Relaxed structures from a DFT study of these cases:
- tricarbonyl(1,3-cyclohexadiene)ruthenium adsorbed on a full inhibitor layer of butylphosphonic acid (bound by BuPO3H2 + OH* → PC4H10O3* + H2O; 3.4 per nm²) on amorphous SiO2 with 4.1 OH per nm²
- the reaction [C4H10O3P]* + Ru(chd)(CO)3 → [C4H10O3P]Ru(chd)(CO)2* + CO (Ru(chd)(CO)3 = tricarbonyl(1,3-cyclohexadiene)ruthenium) at a full inhibitor layer of butylphosphonic acid (bound by BuPO3H2 + OH* → PC4H10O3* + H2O; 3.4 per nm²) on amorphous SiO2 with 4.1 OH per nm²
- the reaction Ru(chd)(CO)3 → Ru(chd)(CO)2* + CO (Ru(chd)(CO)3 = tricarbonyl(1,3-cyclohexadiene)ruthenium) at a full inhibitor layer of butylphosphonic acid (bound by BuPO3H2 + OH* → PC4H10O3* + H2O; 3.4 per nm²) on amorphous SiO2 with 4.1 OH per nm²
- the reaction O-H* + Ru(chd)(CO)3 → O-Ru(CO)3(chd·H)* (Ru(chd)(CO)3 = tricarbonyl(1,3-cyclohexadiene)ruthenium) at a full inhibitor layer of butylphosphonic acid (bound by BuPO3H2 + OH* → PC4H10O3* + H2O; 3.4 per nm²) on amorphous SiO2 with 4.1 OH per nm²
- tricarbonyl(1,3-cyclohexadiene)ruthenium adsorbed on a full inhibitor layer of butylphosphonic acid (bound by BuPO3H2 + OH* → PC4H10O3* + H2O; 3.4 per nm²), less one molecule per cell, on amorphous SiO2 with 4.1 OH per nm²
- the reaction Ru(chd)(CO)3 → Ru(chd)(CO)2* + CO (Ru(chd)(CO)3 = tricarbonyl(1,3-cyclohexadiene)ruthenium) at a full inhibitor layer of butylphosphonic acid (bound by BuPO3H2 + OH* → PC4H10O3* + H2O; 3.4 per nm²), less one molecule per cell, on amorphous SiO2 with 4.1 OH per nm²
- the reaction O-H* + Ru(chd)(CO)3 → O-Ru(CO)3(chd·H)* (Ru(chd)(CO)3 = tricarbonyl(1,3-cyclohexadiene)ruthenium) at a full inhibitor layer of butylphosphonic acid (bound by BuPO3H2 + OH* → PC4H10O3* + H2O; 3.4 per nm²), less one molecule per cell, on amorphous SiO2 with 4.1 OH per nm²
- the reaction [C4H10O3P]* + Ru(chd)(CO)3 → [C4H10O3P]Ru(chd)(CO)2* + CO (Ru(chd)(CO)3 = tricarbonyl(1,3-cyclohexadiene)ruthenium) at a full inhibitor layer of butylphosphonic acid (bound by BuPO3H2 + OH* → PC4H10O3* + H2O; 3.4 per nm²), less one molecule per cell, on amorphous SiO2 with 4.1 OH per nm²

They can include metastable forms and reference structures, such as a clean host or a free molecule. Learned potentials proposed many of the starting structures, and made any amorphous part.

A slab (C24H56O70P4RuSi29), relaxed in r2SCAN+rVV10 with the first 34 atoms held:
184
Lattice="12.0481 0 0 -0.1842 12.0409 0 0 0 30" pbc="T T F"
H 6.495 8.504 6
H 1.397 2.37 6.221
H 5.891 4.253 6.189
H 11.44 11.547 6.236
O 0.269 11.591 6.618
O 0.771 2.226 6.933
O 8.161 3.645 7.092
H 10.633 4.226 7.212
Si 6.606 3.958 7.436
Si 6.571 8.685 7.449
Si 0.771 0.764 7.654
O 7.192 10.182 7.744
H 2.94 4.14 7.884
Si 9.444 3.98 8.027
O 5.941 2.668 8.148
O 7.549 7.546 8.092
O 5.076 8.57 8.086
O 2.237 0.405 8.21
O 6.488 5.182 8.481
O 9.145 0.083 8.704
O 11.695 0.874 8.784
O 9.067 5.368 8.81
O 3.884 10.753 8.875
O 9.703 2.679 8.951
Si 7.654 6.183 8.968
Si 7.948 10.878 9.001
Si 3.326 0.06 9.346
Si 10.2 1.178 9.301
Si 4.285 9.267 9.312
O 8.806 9.659 9.647
O 2.968 8.441 9.835
O 6.863 11.426 10.101
O 5.329 9.28 10.562
O 2.308 11.819 10.685
Si 3.011 4.296 9.335
O 3.002 5.891 9.485
O 4.47 1.164 9.657
Si 5.365 2.513 9.672
O 4.382 3.745 9.987
O 1.798 3.605 10.163
O 7.316 6.458 10.516
Si 2.861 7.03 10.59
O 6.516 2.605 10.828
O 10.329 1.093 10.902
Si 9.206 9.47 11.207
O 1.419 6.824 11.314
O 11.707 3.274 11.537
O 10.686 10.021 11.456
O 4.15 7.034 11.59
Si 1.275 3.313 11.671
O 9.039 7.957 11.731
Si 7.097 11.474 11.709
O 9.013 3.162 11.808
Si 10.433 2.36 11.918
Si 7.679 7.09 11.947
Si 4.984 8.409 11.926
Si 7.581 2.413 12.044
Si 2.017 0.296 12.14
O 7.95 0.841 12.073
O 8.181 10.345 12.102
O 1.952 1.93 12.214
O 0.328 11.822 12.347
O 6.456 8.022 12.474
O 1.632 4.583 12.655
Si 1.124 6.126 12.749
O 5.857 11.276 12.722
O 3.945 9.253 12.834
Si 11.434 10.6 12.762
O 7.968 5.937 13.029
O 11.637 6.211 13.3
O 0.269 9.339 13.264
O 2.753 11.622 13.271
O 10.743 1.806 13.392
O 7.074 2.717 13.554
O 1.906 7.136 13.79
O 10.368 11.212 13.844
Si 3.365 10.276 13.956
H 3.979 6.692 14.24
H 7.859 10.059 14.17
Si 1.12 8.487 14.344
Si 10.31 0.677 14.449
O 4.903 6.915 14.438
Si 5.974 11.221 14.382
Si 8.373 5.816 14.586
Si 11.191 6.579 14.837
O 7.2 10.282 14.836
O 8.801 1.016 14.878
Si 7.382 1.813 14.888
O 8.902 4.335 14.872
O 9.602 6.852 14.933
O 2.257 9.493 14.872
O 4.579 10.639 14.932
O 6.245 0.678 14.952
O -0.01 7.885 15.355
O 5.089 4.64 15.545
O 7.071 6.292 15.479
P 5.513 6.055 15.624
O 11.33 0.809 15.705
H 9.315 4.12 15.745
O 11.669 5.324 15.755
O 7.29 2.675 16.257
H 3.205 7.651 16.281
H 4.913 3.55 16.658
O 10.218 3.824 17.147
H 3.002 6.084 17.073
C 5.021 6.89 17.122
P 11.444 4.693 17.194
C 3.495 7.061 17.154
H 5.522 7.862 17.153
H 10.449 10.613 17.224
H 0.17 10.657 17.18
P 11.463 0.753 17.283
O 5.038 2.855 17.377
O 3.126 11.485 17.379
H 0.686 2.91 17.602
O 0.702 3.98 17.558
O 0.609 1.536 17.701
H 10.017 2.252 17.692
P 6.553 2.627 17.665
C 11.335 11.059 17.69
H 7.17 4.913 17.782
O 10.106 1.275 17.864
O 7.268 9.303 17.898
H 5.377 6.306 17.975
H 10.372 6.643 17.988
C 4.114 11.566 17.972
H 0.078 6.741 18.151
H 1.97 8.103 18.24
C 6.649 10.237 18.207
C 11.263 6.084 18.3
O 6.813 1.397 18.442
C 3.008 7.79 18.404
C 7.233 4.071 18.479
H 3.586 8.712 18.52
H 8.3 3.878 18.62
Ru 5.634 11.534 19.079
C 11.379 10.739 19.189
H 11.141 9.676 19.307
H 1.455 10.458 19.319
H 2.502 6.029 19.566
H 1.124 0.037 19.709
H 5.483 4.53 19.669
C 3.089 6.946 19.669
H 10.581 11.285 19.703
C 6.563 4.407 19.81
C 11.15 5.665 19.766
H 6.981 6.524 19.778
C 0.678 11.025 19.845
H 10.319 4.962 19.885
H 4.119 6.654 19.89
H 0.008 5.125 20.058
H 3.651 9.956 20.292
C 7.152 5.666 20.441
H 10.049 7.412 20.365
H 6.686 3.564 20.496
H 8.24 5.552 20.505
H 2.719 7.494 20.538
H 11.787 7.555 20.547
C 4.63 10.364 20.535
H 5.601 8.465 20.581
C 10.945 6.866 20.681
H 7.705 9.373 20.782
C 7.014 11.399 20.84
H 7.997 11.856 20.764
C 4.632 11.739 21.005
C 6.114 0.231 21.139
H 3.927 0.3 21.147
C 5.566 9.37 21.194
H 6.26 1.297 21.277
C 6.978 9.967 21.341
C 0.681 10.667 21.324
H 0.445 9.61 21.477
C 6.59 5.954 21.825
H 5.506 6.089 21.792
H 1.654 10.857 21.779
H -0.064 11.25 21.871
C 10.824 6.475 22.146
H 7.022 6.862 22.249
H 5.166 9.065 22.17
H 9.974 5.807 22.305
H 7.296 9.937 22.391
H 6.8 5.128 22.509
H 11.722 5.954 22.489
H 10.682 7.351 22.781
